Relaxed point defects in MgZn4S5 (P3m1)

Each is one defect in a periodic cell, named by the atoms that it adds and removes. Nearby atoms may have rearranged, and its site needn't be the most stable one. Unless it was free, the lattice is the bulk crystal's, which may come from another functional.

One Mg vacancy (Mg17S90Zn72, charge -1, atomic moments summing to 0.7 μB), relaxed in r2SCAN:
179
Lattice="11.5333 0 0 5.7666 9.9881 0 0 0 31.5492" pbc="T T T"
Mg 9.661 3.304 0.017
Mg 13.371 3.26 0.016
Mg 7.681 6.709 0.01
Mg 11.554 6.679 0
Mg 9.502 9.968 0.011
S 13.501 5.562 0.842
S 11.561 8.927 0.841
S 11.487 2.066 0.855
S 3.829 2.22 0.867
S 7.68 2.258 0.884
S 5.787 5.527 0.886
S 9.624 5.564 0.861
S 7.536 8.91 0.865
S 15.525 8.963 0.907
Zn 11.508 2.198 3.111
Zn 7.652 8.873 3.128
Zn 3.82 2.214 3.181
Zn 7.677 2.229 3.2
Zn 5.764 5.538 3.202
Zn 9.594 5.545 3.179
Zn 13.451 5.542 3.164
Zn 11.521 8.883 3.164
Zn 15.423 8.906 3.195
S 5.745 3.32 3.999
S 9.606 3.334 3.99
S 13.433 3.33 3.968
S 7.684 6.658 3.993
S 11.533 6.663 3.965
S 15.372 6.666 3.974
S 9.598 9.98 3.966
S 13.455 9.986 3.97
S 0.014 0.014 4.05
Mg 3.841 0 6.409
Mg 7.696 0.006 6.416
Mg 5.767 3.333 6.438
Mg 9.615 3.335 6.428
Mg 13.45 3.333 6.409
Mg 3.85 6.668 6.418
Mg 7.692 6.666 6.43
Mg 11.537 6.665 6.411
Mg 0.005 0.007 6.468
S 3.839 2.221 7.324
S 7.694 2.223 7.337
S 5.769 5.557 7.338
S 9.619 5.558 7.333
S 13.46 5.555 7.321
S 11.537 8.887 7.321
S 15.374 8.881 7.346
S 11.537 2.236 7.352
S 7.701 8.88 7.352
Zn 3.833 2.21 9.65
Zn 13.447 5.54 9.648
Zn 11.524 8.871 9.648
Zn 7.681 2.211 9.663
Zn 11.526 2.218 9.673
Zn 5.757 5.543 9.664
Zn 9.605 5.543 9.658
Zn 7.685 8.871 9.673
Zn 15.368 8.871 9.671
S 1.922 3.329 10.442
S 5.759 3.324 10.436
S 9.604 3.328 10.444
S 7.686 6.652 10.443
S 11.532 6.657 10.435
S 15.37 6.653 10.442
S 9.611 9.986 10.441
S 13.447 9.983 10.441
S 17.296 9.986 10.445
Zn 0.006 0.01 12.779
Zn 3.852 0.011 12.776
Zn 7.693 0.009 12.776
Zn 1.93 3.34 12.777
Zn 5.773 3.339 12.772
Zn 9.616 3.341 12.777
Zn 3.85 6.667 12.776
Zn 7.695 6.667 12.777
Zn 11.54 6.669 12.772
S 3.849 2.226 13.548
S 7.691 2.225 13.548
S 11.535 2.227 13.547
S 5.769 5.554 13.548
S 9.616 5.556 13.549
S 13.457 5.555 13.548
S 7.693 8.883 13.547
S 11.535 8.883 13.549
S 15.379 8.884 13.547
Zn 3.838 2.205 15.888
Zn 7.683 2.205 15.888
Zn 11.528 2.205 15.887
Zn 5.76 5.534 15.888
Zn 9.605 5.534 15.888
Zn 13.449 5.535 15.888
Zn 7.683 8.863 15.888
Zn 11.527 8.863 15.889
Zn 15.372 8.864 15.887
S 1.919 3.319 16.658
S 5.764 3.319 16.657
S 9.609 3.319 16.657
S 3.842 6.649 16.657
S 7.686 6.648 16.656
S 11.531 6.648 16.657
S 5.764 9.978 16.657
S 9.608 9.978 16.657
S 13.453 9.978 16.657
Zn 0.006 0.007 19.005
Zn 3.851 0.007 19.005
Zn 7.695 0.008 19.004
Zn 1.929 3.337 19.005
Zn 5.772 3.337 19.005
Zn 9.618 3.337 19.005
Zn 3.851 6.666 19.005
Zn 7.695 6.667 19.004
Zn 11.539 6.667 19.005
S 3.847 2.223 19.763
S 7.691 2.225 19.763
S 11.537 2.224 19.762
S 5.771 5.553 19.763
S 9.613 5.553 19.763
S 13.458 5.554 19.762
S 7.693 8.883 19.763
S 11.537 8.883 19.763
S 15.38 8.883 19.762
Zn 3.838 2.21 22.114
Zn 7.682 2.21 22.114
Zn 11.528 2.208 22.114
Zn 5.76 5.538 22.114
Zn 9.606 5.538 22.114
Zn 13.448 5.538 22.113
Zn 7.682 8.869 22.115
Zn 11.527 8.867 22.114
Zn 15.371 8.868 22.114
S 1.919 3.324 22.872
S 5.763 3.323 22.875
S 9.608 3.323 22.871
S 3.84 6.651 22.87
S 7.686 6.651 22.869
S 11.531 6.652 22.877
S 5.763 9.981 22.867
S 9.609 9.982 22.871
S 13.451 9.982 22.87
Zn 0.01 0.017 25.231
Zn 3.848 0.011 25.232
Zn 7.699 0.009 25.229
Zn 5.774 3.344 25.235
Zn 9.623 3.338 25.231
Zn 13.458 3.342 25.233
Zn 7.694 6.68 25.229
Zn 11.541 6.673 25.237
Zn 15.382 6.679 25.229
S 3.848 2.229 25.985
S 7.693 2.226 25.984
S 11.538 2.231 25.979
S 5.768 5.562 25.983
S 9.612 5.557 25.978
S 13.461 5.558 25.987
S 7.694 8.888 25.976
S 11.537 8.891 25.987
S 15.383 8.889 25.968
Zn 3.824 2.204 28.346
Zn 7.696 2.21 28.344
Zn 9.602 5.537 28.338
Zn 13.455 5.531 28.347
Zn 5.764 5.559 28.343
Zn 7.596 8.906 28.348
Zn 11.522 8.884 28.347
Zn 15.454 8.915 28.334
Zn 11.515 2.124 28.352
S 5.761 3.327 29.077
S 9.612 3.329 29.097
S 13.438 3.319 29.098
S 7.693 6.658 29.093
S 11.534 6.659 29.095
S 15.373 6.669 29.089
S 9.593 9.974 29.096
S 13.468 9.977 29.088
S 17.294 9.982 29.162
Mg 7.791 0.049 31.541
Mg 5.747 3.322 31.522
Mg 3.927 6.724 31.542

One Zn vacancy (Mg18S90Zn71, charge -2), relaxed in r2SCAN:
179
Lattice="11.5333 0 0 5.7666 9.9881 0 0 0 31.5492" pbc="T T T"
S 3.849 2.224 0.888
S 7.693 2.224 0.887
S 11.537 2.225 0.89
S 5.771 5.554 0.889
S 9.615 5.553 0.886
S 13.46 5.553 0.887
S 7.693 8.882 0.887
S 11.536 8.883 0.889
S 15.382 8.882 0.887
Zn 3.835 2.212 3.207
Zn 7.681 2.212 3.207
Zn 11.525 2.211 3.209
Zn 5.758 5.541 3.209
Zn 9.603 5.541 3.206
Zn 13.448 5.541 3.208
Zn 7.681 8.871 3.208
Zn 11.525 8.87 3.209
Zn 15.37 8.872 3.208
S 5.762 3.324 4.005
S 9.608 3.326 4.006
S 13.451 3.325 4.007
S 7.685 6.655 4.006
S 11.529 6.654 4.006
S 15.373 6.656 4.006
S 9.607 9.985 4.006
S 13.451 9.984 4.007
S 17.296 9.984 4.008
Mg 0.004 0.004 6.459
Mg 3.848 0.005 6.458
Mg 7.692 0.004 6.458
Mg 1.926 3.334 6.458
Mg 5.771 3.334 6.457
Mg 9.614 3.334 6.458
Mg 3.848 6.662 6.458
Mg 7.693 6.663 6.458
Mg 11.537 6.662 6.458
S 3.85 2.225 7.345
S 7.693 2.225 7.345
S 11.538 2.225 7.345
S 5.771 5.554 7.345
S 9.616 5.554 7.346
S 13.46 5.554 7.345
S 7.694 8.883 7.345
S 11.538 8.883 7.345
S 15.382 8.883 7.344
Zn 3.836 2.213 9.691
Zn 7.682 2.212 9.691
Zn 11.526 2.213 9.691
Zn 5.76 5.544 9.69
Zn 9.605 5.54 9.691
Zn 13.448 5.54 9.691
Zn 7.68 8.873 9.69
Zn 11.526 8.872 9.69
Zn 15.372 8.872 9.689
S 1.919 3.325 10.447
S 5.762 3.327 10.443
S 9.607 3.325 10.447
S 7.686 6.656 10.444
S 11.53 6.656 10.444
S 15.373 6.656 10.444
S 9.607 9.984 10.444
S 13.453 9.983 10.444
S 17.296 9.986 10.449
Zn 3.853 0.012 12.807
Zn 7.694 0.013 12.807
Zn 11.539 0.017 12.814
Zn 5.773 3.343 12.806
Zn 9.619 3.34 12.812
Zn 13.462 3.344 12.813
Zn 7.696 6.672 12.807
Zn 11.538 6.674 12.807
Zn 15.383 6.673 12.806
S 7.694 8.887 13.55
S 15.378 8.887 13.55
S 3.851 2.227 13.55
S 7.69 2.227 13.551
S 11.538 2.231 13.552
S 5.769 5.559 13.553
S 9.615 5.559 13.552
S 13.457 5.562 13.551
S 11.537 8.887 13.558
Zn 3.835 2.215 15.927
Zn 7.688 2.212 15.928
Zn 11.528 2.208 15.94
Zn 5.762 5.541 15.928
Zn 9.606 5.534 15.929
Zn 13.453 5.535 15.928
Zn 7.681 8.873 15.927
Zn 11.527 8.868 15.934
Zn 15.376 8.873 15.927
S 1.923 3.326 16.642
S 5.765 3.323 16.648
S 9.605 3.324 16.642
S 3.843 6.655 16.649
S 7.687 6.655 16.65
S 5.764 9.975 16.645
S 11.533 6.65 16.655
S 9.609 9.985 16.656
S 13.453 9.982 16.656
Zn 3.839 0.02 19.041
Zn 7.705 0.009 19.042
Zn 11.547 0.09 19.045
Zn 5.783 3.321 19.028
Zn 9.695 3.293 19.045
Zn 13.397 3.295 19.044
Zn 11.547 6.643 19.041
Zn 7.705 6.666 19.031
Zn 15.378 6.678 19.029
S 3.851 2.234 19.75
S 7.701 2.225 19.748
S 9.612 5.544 19.746
S 13.473 5.545 19.749
S 7.688 8.878 19.745
S 11.533 8.876 19.745
S 15.391 8.886 19.748
S 11.544 2.226 19.789
S 5.768 5.549 19.752
Zn 3.776 2.263 22.129
Zn 7.746 2.255 22.129
Zn 9.584 5.448 22.124
Zn 5.76 5.539 22.121
Zn 13.471 5.455 22.128
Zn 7.589 8.905 22.123
Zn 11.522 8.858 22.108
Zn 15.448 8.907 22.129
S 11.52 0.055 22.823
S 9.645 3.289 22.825
S 13.42 3.301 22.835
S 11.531 6.635 22.84
S 7.69 6.66 22.845
S 15.371 6.664 22.849
S 9.599 9.983 22.838
S 13.448 9.978 22.844
S 5.767 3.314 22.852
Zn 11.539 0.025 25.078
Zn 1.934 3.345 25.09
Zn 9.622 3.339 25.08
Zn 3.843 0.02 25.157
Zn 7.699 0.014 25.163
Zn 5.779 3.327 25.172
Zn 7.703 6.677 25.164
Zn 11.544 6.654 25.159
Zn 15.38 6.682 25.168
S 3.848 2.229 25.974
S 7.699 2.225 25.973
S 11.539 2.233 25.952
S 5.77 5.555 25.966
S 9.614 5.552 25.968
S 13.465 5.556 25.973
S 7.687 8.892 25.966
S 11.531 8.88 25.959
S 15.383 8.893 25.97
Zn 11.525 2.203 28.233
Zn 3.833 2.209 28.276
Zn 7.684 2.207 28.275
Zn 5.76 5.539 28.276
Zn 9.605 5.53 28.271
Zn 13.448 5.532 28.275
Zn 7.676 8.872 28.27
Zn 11.525 8.866 28.27
Zn 15.371 8.87 28.272
S 5.763 3.323 29.091
S 9.612 3.316 29.091
S 13.447 3.318 29.092
S 3.841 6.652 29.091
S 7.688 6.653 29.088
S 11.529 6.652 29.091
S 9.608 9.979 29.091
S 13.45 9.979 29.094
S 17.294 9.983 29.094
Mg 0.003 0.006 31.516
Mg 3.847 0.004 31.517
Mg 7.692 0.003 31.519
Mg 1.925 3.332 31.515
Mg 5.77 3.334 31.517
Mg 9.615 3.332 31.514
Mg 3.848 6.662 31.517
Mg 7.692 6.662 31.514
Mg 11.536 6.662 31.517

One Zn vacancy (Mg18S90Zn71, charge -1, atomic moments summing to 0.7 μB), relaxed in r2SCAN:
179
Lattice="11.5333 0 0 5.7666 9.9881 0 0 0 31.5492" pbc="T T T"
S 3.849 2.225 0.88
S 7.692 2.224 0.88
S 11.538 2.224 0.882
S 5.77 5.553 0.881
S 9.614 5.553 0.88
S 13.461 5.553 0.88
S 7.693 8.883 0.88
S 11.538 8.883 0.883
S 15.381 8.883 0.88
Zn 3.836 2.213 3.209
Zn 7.681 2.213 3.209
Zn 11.525 2.213 3.211
Zn 5.759 5.542 3.21
Zn 9.603 5.541 3.209
Zn 13.447 5.542 3.209
Zn 7.68 8.871 3.21
Zn 11.526 8.872 3.212
Zn 15.37 8.871 3.209
S 5.762 3.326 4
S 9.607 3.326 4.001
S 13.452 3.326 4.001
S 7.686 6.656 4.001
S 11.529 6.655 4.001
S 15.373 6.655 4
S 9.606 9.984 4.001
S 13.452 9.985 4.001
S 17.295 9.985 4.002
Mg 0.004 0.005 6.458
Mg 3.849 0.006 6.457
Mg 7.693 0.005 6.457
Mg 1.926 3.334 6.457
Mg 5.771 3.334 6.457
Mg 9.615 3.334 6.458
Mg 3.848 6.663 6.457
Mg 7.693 6.664 6.457
Mg 11.538 6.663 6.457
S 3.85 2.226 7.346
S 7.694 2.225 7.346
S 11.538 2.226 7.347
S 5.771 5.555 7.345
S 9.616 5.554 7.345
S 13.461 5.554 7.346
S 7.694 8.884 7.345
S 11.538 8.884 7.346
S 15.383 8.884 7.345
Zn 3.837 2.214 9.688
Zn 7.683 2.213 9.687
Zn 11.526 2.213 9.688
Zn 5.76 5.543 9.687
Zn 9.604 5.543 9.687
Zn 13.45 5.543 9.687
Zn 7.682 8.873 9.687
Zn 11.526 8.871 9.687
Zn 15.371 8.873 9.686
S 5.764 3.327 10.446
S 9.608 3.327 10.447
S 13.452 3.327 10.446
S 7.685 6.656 10.447
S 11.53 6.655 10.446
S 15.375 6.657 10.447
S 9.608 9.985 10.446
S 13.452 9.985 10.446
S 17.296 9.984 10.448
Zn 3.852 0.013 12.798
Zn 7.695 0.013 12.798
Zn 11.539 0.018 12.801
Zn 5.773 3.342 12.797
Zn 9.619 3.341 12.8
Zn 13.461 3.343 12.799
Zn 7.696 6.674 12.798
Zn 11.54 6.674 12.797
Zn 15.382 6.673 12.798
S 3.848 2.228 13.556
S 7.691 2.228 13.555
S 11.538 2.231 13.557
S 5.769 5.559 13.554
S 9.616 5.558 13.554
S 13.457 5.559 13.556
S 7.692 8.889 13.555
S 11.537 8.888 13.559
S 15.381 8.888 13.556
Zn 3.833 2.211 15.913
Zn 7.687 2.21 15.914
Zn 11.527 2.208 15.922
Zn 5.762 5.539 15.911
Zn 9.604 5.528 15.912
Zn 13.45 5.529 15.913
Zn 7.675 8.87 15.914
Zn 11.527 8.866 15.917
Zn 15.378 8.869 15.915
S 1.921 3.321 16.658
S 5.763 3.323 16.656
S 9.606 3.32 16.656
S 3.842 6.649 16.656
S 11.53 6.648 16.655
S 7.687 6.651 16.656
S 5.763 9.98 16.659
S 9.606 9.98 16.656
S 13.454 9.979 16.657
Zn 3.841 0.006 19.015
Zn 7.701 0.005 19.017
Zn 11.557 0.102 19.033
Zn 5.781 3.323 19.01
Zn 9.711 3.3 19.028
Zn 13.386 3.292 19.031
Zn 7.696 6.665 19.013
Zn 11.538 6.65 19.015
Zn 15.379 6.676 19.01
S 7.705 2.223 19.75
S 9.609 5.55 19.748
S 3.844 2.225 19.75
S 11.54 2.225 19.846
S 5.761 5.544 19.757
S 13.463 5.545 19.753
S 7.69 8.876 19.75
S 11.533 8.875 19.757
S 15.39 8.889 19.752
Zn 3.801 2.21 22.093
Zn 7.736 2.233 22.098
Zn 5.763 5.541 22.103
Zn 9.581 5.475 22.103
Zn 13.438 5.515 22.097
Zn 7.601 8.892 22.108
Zn 11.523 8.864 22.101
Zn 15.422 8.909 22.104
S 11.524 0.019 22.854
S 5.761 3.315 22.853
S 9.613 3.32 22.855
S 1.962 3.351 22.876
S 11.517 6.645 22.855
S 7.686 6.657 22.856
S 15.371 6.658 22.854
S 9.597 9.973 22.852
S 13.45 9.984 22.851
Zn 0.012 0.01 25.123
Zn 9.62 3.342 25.128
Zn 3.849 0.006 25.182
Zn 7.7 0.011 25.178
Zn 5.778 3.331 25.186
Zn 13.46 3.341 25.16
Zn 7.699 6.672 25.183
Zn 11.537 6.668 25.184
Zn 15.381 6.677 25.186
S 3.852 2.223 25.965
S 7.695 2.224 25.965
S 11.539 2.229 25.963
S 5.767 5.553 25.961
S 9.616 5.556 25.964
S 13.46 5.56 25.965
S 7.694 8.885 25.966
S 11.541 8.887 25.964
S 15.384 8.889 25.965
Zn 3.837 2.204 28.284
Zn 7.688 2.208 28.283
Zn 11.528 2.208 28.271
Zn 5.762 5.537 28.284
Zn 9.605 5.534 28.279
Zn 13.448 5.536 28.283
Zn 7.68 8.868 28.28
Zn 11.527 8.864 28.285
Zn 15.374 8.87 28.282
S 1.921 3.322 29.082
S 5.765 3.32 29.078
S 9.611 3.322 29.084
S 11.53 6.649 29.084
S 3.842 6.652 29.078
S 7.688 6.652 29.081
S 5.765 9.982 29.083
S 9.609 9.978 29.084
S 13.452 9.98 29.08
Mg 0.003 0.005 31.524
Mg 3.848 0.004 31.527
Mg 7.692 0.004 31.524
Mg 1.925 3.332 31.524
Mg 5.77 3.333 31.523
Mg 9.615 3.332 31.524
Mg 3.848 6.663 31.523
Mg 7.691 6.662 31.525
Mg 11.537 6.663 31.527

One interstitial Mg atom (Mg19S90Zn72, charge +2), relaxed in r2SCAN:
181
Lattice="11.5333 0 0 5.7666 9.9881 0 0 0 31.5492" pbc="T T T"
S 3.852 2.226 0.865
S 7.693 2.226 0.888
S 11.535 2.226 0.865
S 5.774 5.552 0.889
S 9.613 5.552 0.888
S 13.461 5.556 0.863
S 7.694 8.88 0.866
S 11.54 8.883 0.865
S 15.382 8.883 0.865
Zn 3.851 2.222 3.16
Zn 7.681 2.208 3.192
Zn 11.513 2.228 3.16
Zn 5.757 5.54 3.193
Zn 9.602 5.539 3.191
Zn 13.445 5.561 3.161
Zn 7.686 8.854 3.161
Zn 11.538 8.861 3.162
Zn 15.366 8.868 3.162
S 0.005 0.003 3.961
S 5.758 3.322 4.029
S 9.612 3.322 4.029
S 13.454 3.329 3.962
S 7.685 6.661 4.028
S 11.528 6.655 3.995
S 15.372 6.659 3.994
S 9.609 9.987 3.961
S 13.454 9.979 3.994
Mg 13.461 3.417 6.349
Mg 9.687 9.956 6.348
Mg 17.24 9.955 6.347
Mg 7.695 0 6.418
Mg 9.608 3.339 6.45
Mg 7.695 6.655 6.448
Mg 11.547 6.67 6.417
Mg 15.378 6.669 6.417
Mg 5.776 3.338 6.451
S 3.785 2.189 7.416
S 7.694 2.218 7.364
S 11.601 2.19 7.413
S 5.766 5.561 7.363
S 9.627 5.562 7.359
S 13.463 5.566 7.36
S 11.548 8.882 7.359
S 15.379 8.882 7.356
S 7.696 8.956 7.412
Mg 1.924 1.114 8.695
Zn 7.686 2.181 9.683
Zn 5.732 5.569 9.681
Zn 9.644 5.568 9.675
Zn 13.45 5.567 9.682
Zn 11.548 8.866 9.682
Zn 15.356 8.863 9.677
Zn 11.32 2.313 9.85
Zn 7.683 8.645 9.844
Zn 4.032 2.332 9.861
S 0.048 0.021 10.43
S 3.795 0.026 10.425
S 1.914 3.274 10.423
S 5.861 3.388 10.531
S 9.512 3.392 10.536
S 7.693 6.543 10.535
S 11.536 6.662 10.472
S 15.373 6.661 10.472
S 13.458 9.983 10.469
Zn 7.694 0.01 12.84
Zn 3.85 6.668 12.842
Zn 11.543 6.671 12.842
Zn 0.008 0.01 12.866
Zn 3.848 0.016 12.862
Zn 1.931 3.333 12.86
Zn 5.796 3.355 12.913
Zn 9.601 3.353 12.919
Zn 7.701 6.644 12.917
S 3.853 2.23 13.559
S 7.694 2.213 13.601
S 11.539 2.227 13.557
S 13.459 5.548 13.555
S 5.76 5.566 13.601
S 9.632 5.564 13.604
S 7.695 8.884 13.555
S 11.531 8.889 13.556
S 15.383 8.887 13.556
Zn 3.84 2.212 15.946
Zn 11.528 2.211 15.944
Zn 13.451 5.539 15.936
Zn 7.684 8.869 15.943
Zn 11.524 8.872 15.937
Zn 15.377 8.873 15.936
Zn 7.686 2.202 15.968
Zn 5.755 5.546 15.969
Zn 9.611 5.544 15.97
S 1.919 3.324 16.654
S 5.764 3.324 16.666
S 9.613 3.323 16.667
S 7.686 6.657 16.668
S 11.539 6.659 16.661
S 15.368 6.66 16.663
S 5.768 9.984 16.656
S 9.605 9.984 16.655
S 13.454 9.972 16.66
Zn 0.007 0.012 19.022
Zn 3.852 0.013 19.022
Zn 7.696 0.007 19.023
Zn 5.773 3.341 19.03
Zn 9.619 3.341 19.031
Zn 13.461 3.343 19.021
Zn 7.696 6.674 19.031
Zn 11.542 6.674 19.023
Zn 15.38 6.674 19.025
S 3.846 2.228 19.754
S 7.693 2.224 19.756
S 11.539 2.227 19.756
S 5.768 5.56 19.754
S 9.616 5.558 19.756
S 13.458 5.557 19.756
S 7.693 8.89 19.756
S 11.536 8.888 19.756
S 15.383 8.888 19.757
Zn 3.838 2.209 22.108
Zn 7.682 2.208 22.109
Zn 11.529 2.207 22.108
Zn 5.759 5.54 22.107
Zn 9.605 5.538 22.108
Zn 13.449 5.538 22.108
Zn 7.682 8.869 22.108
Zn 11.526 8.868 22.109
Zn 15.37 8.867 22.108
S 1.919 3.323 22.858
S 5.763 3.324 22.856
S 9.608 3.322 22.855
S 3.84 6.651 22.857
S 7.685 6.653 22.856
S 11.53 6.652 22.856
S 5.762 9.98 22.857
S 9.607 9.981 22.857
S 13.451 9.981 22.857
Zn 0.006 0.011 25.198
Zn 3.849 0.01 25.198
Zn 7.695 0.011 25.197
Zn 1.928 3.339 25.199
Zn 5.772 3.34 25.197
Zn 9.617 3.339 25.196
Zn 3.85 6.67 25.198
Zn 7.695 6.67 25.197
Zn 11.539 6.67 25.198
S 3.847 2.226 25.959
S 7.692 2.226 25.959
S 11.535 2.226 25.961
S 5.769 5.556 25.958
S 9.613 5.555 25.959
S 13.458 5.556 25.958
S 7.691 8.884 25.961
S 11.536 8.885 25.959
S 15.381 8.886 25.96
Zn 3.839 2.206 28.286
Zn 7.683 2.206 28.285
Zn 11.527 2.207 28.287
Zn 5.76 5.535 28.284
Zn 9.606 5.535 28.285
Zn 13.449 5.537 28.285
Zn 7.684 8.862 28.288
Zn 11.528 8.863 28.285
Zn 15.371 8.864 28.287
S 1.919 3.321 29.072
S 5.765 3.321 29.076
S 9.607 3.321 29.076
S 3.842 6.648 29.075
S 7.686 6.646 29.076
S 11.53 6.649 29.076
S 5.765 9.979 29.072
S 9.61 9.979 29.072
S 13.452 9.979 29.074
Mg 0.003 0.003 31.504
Mg 3.85 0.003 31.503
Mg 7.693 0.009 31.507
Mg 1.926 3.335 31.503
Mg 5.777 3.337 31.509
Mg 9.609 3.336 31.509
Mg 3.854 6.66 31.508
Mg 7.692 6.656 31.509
Mg 11.532 6.66 31.508

One interstitial Mg atom (Mg19S90Zn72, charge +1, atomic moments summing to 0.6 μB), relaxed in r2SCAN:
181
Lattice="11.5333 0 0 5.7666 9.9881 0 0 0 31.5492" pbc="T T T"
S 3.852 2.225 0.854
S 7.692 2.225 0.878
S 11.534 2.225 0.855
S 5.772 5.552 0.878
S 9.613 5.552 0.875
S 13.46 5.556 0.852
S 7.693 8.879 0.857
S 11.54 8.882 0.853
S 15.38 8.882 0.855
Zn 3.854 2.224 3.163
Zn 7.68 2.21 3.197
Zn 11.51 2.23 3.165
Zn 5.758 5.539 3.196
Zn 9.603 5.54 3.193
Zn 13.446 5.564 3.162
Zn 7.687 8.849 3.167
Zn 11.541 8.86 3.164
Zn 15.363 8.866 3.166
S 0.002 0.001 3.933
S 13.455 3.333 3.936
S 9.613 9.986 3.935
S 5.762 3.324 4.019
S 9.607 3.326 4.015
S 7.686 6.654 4.014
S 11.528 6.655 3.985
S 15.373 6.658 3.984
S 13.453 9.98 3.984
Mg 13.458 3.407 6.337
Mg 9.678 9.957 6.336
Mg 17.243 9.957 6.333
Mg 9.618 3.331 6.45
Mg 7.693 6.667 6.447
Mg 11.547 6.67 6.421
Mg 15.376 6.67 6.422
Mg 13.461 9.986 6.423
Mg 5.765 3.331 6.454
S 9.623 5.559 7.347
S 15.382 8.884 7.349
S 3.78 2.185 7.394
S 7.693 2.219 7.354
S 11.603 2.186 7.387
S 5.767 5.558 7.352
S 13.462 5.559 7.35
S 11.542 8.884 7.351
S 7.694 8.959 7.385
Mg 1.921 1.111 8.706
Zn 7.688 2.182 9.682
Zn 5.734 5.57 9.68
Zn 9.642 5.568 9.674
Zn 13.455 5.566 9.689
Zn 11.55 8.87 9.69
Zn 15.354 8.864 9.689
Zn 4.034 2.329 9.868
Zn 11.335 2.311 9.861
Zn 7.68 8.664 9.859
S 0.013 0.007 10.446
S 3.828 0.018 10.441
S 1.924 3.305 10.438
S 7.69 0 10.471
S 5.873 3.395 10.531
S 9.511 3.395 10.531
S 7.694 6.543 10.532
S 11.535 6.661 10.468
S 15.376 6.659 10.472
Zn 3.855 0.012 12.846
Zn 7.696 0.011 12.828
Zn 11.536 0.008 12.849
Zn 1.931 3.342 12.845
Zn 11.545 6.674 12.826
Zn 15.384 6.673 12.829
Zn 5.793 3.351 12.897
Zn 9.606 3.354 12.896
Zn 7.703 6.648 12.898
S 3.85 2.228 13.577
S 7.698 2.216 13.608
S 11.54 2.227 13.575
S 5.762 5.566 13.605
S 9.634 5.565 13.609
S 13.46 5.556 13.574
S 7.695 8.886 13.572
S 11.539 8.887 13.577
S 15.379 8.886 13.578
Zn 3.842 2.214 15.942
Zn 11.527 2.212 15.941
Zn 13.451 5.542 15.934
Zn 7.684 8.868 15.938
Zn 11.525 8.869 15.936
Zn 15.376 8.871 15.936
Zn 7.686 2.2 15.957
Zn 5.754 5.546 15.955
Zn 9.611 5.544 15.958
S 1.92 3.324 16.67
S 5.768 3.327 16.678
S 9.609 3.325 16.677
S 7.686 6.654 16.679
S 11.536 6.656 16.678
S 15.37 6.658 16.68
S 5.768 9.984 16.672
S 9.605 9.985 16.67
S 13.453 9.973 16.676
Zn 0.006 0.012 19.019
Zn 3.852 0.011 19.019
Zn 7.697 0.008 19.021
Zn 5.773 3.341 19.025
Zn 9.618 3.341 19.024
Zn 13.46 3.342 19.019
Zn 7.696 6.673 19.026
Zn 11.541 6.673 19.022
Zn 15.38 6.674 19.024
S 3.845 2.227 19.763
S 7.693 2.225 19.766
S 11.537 2.227 19.767
S 5.768 5.559 19.763
S 9.616 5.557 19.765
S 13.457 5.556 19.766
S 7.693 8.89 19.765
S 11.537 8.888 19.767
S 15.383 8.889 19.769
Zn 3.838 2.208 22.105
Zn 7.681 2.208 22.108
Zn 11.529 2.208 22.108
Zn 5.76 5.539 22.105
Zn 9.604 5.537 22.107
Zn 13.448 5.537 22.107
Zn 7.681 8.869 22.106
Zn 11.525 8.867 22.108
Zn 15.37 8.866 22.109
S 1.92 3.322 22.863
S 5.762 3.323 22.863
S 9.608 3.321 22.861
S 3.841 6.649 22.863
S 7.685 6.652 22.862
S 11.529 6.65 22.863
S 5.762 9.98 22.861
S 9.607 9.981 22.863
S 13.451 9.981 22.862
Zn 0.005 0.011 25.198
Zn 3.849 0.011 25.199
Zn 7.695 0.011 25.198
Zn 5.772 3.34 25.199
Zn 9.618 3.339 25.197
Zn 13.46 3.34 25.199
Zn 7.695 6.671 25.198
Zn 11.539 6.67 25.199
Zn 15.383 6.671 25.199
S 3.846 2.226 25.961
S 7.692 2.227 25.96
S 11.535 2.225 25.964
S 5.769 5.556 25.959
S 9.613 5.554 25.96
S 13.458 5.556 25.96
S 7.69 8.886 25.964
S 11.536 8.886 25.961
S 15.381 8.886 25.963
Zn 3.839 2.206 28.29
Zn 7.682 2.205 28.288
Zn 11.526 2.205 28.292
Zn 5.76 5.533 28.287
Zn 9.606 5.534 28.288
Zn 13.449 5.535 28.288
Zn 7.684 8.861 28.292
Zn 11.527 8.863 28.289
Zn 15.371 8.863 28.291
S 1.92 3.32 29.072
S 5.765 3.32 29.076
S 9.606 3.32 29.075
S 3.842 6.647 29.073
S 7.686 6.644 29.075
S 11.53 6.648 29.074
S 5.764 9.977 29.071
S 9.609 9.979 29.071
S 13.452 9.979 29.072
Mg 0.003 0.002 31.51
Mg 3.848 0.002 31.51
Mg 7.693 0.009 31.511
Mg 1.925 3.334 31.51
Mg 5.776 3.336 31.515
Mg 9.608 3.335 31.515
Mg 3.853 6.66 31.512
Mg 7.691 6.656 31.515
Mg 11.532 6.66 31.512
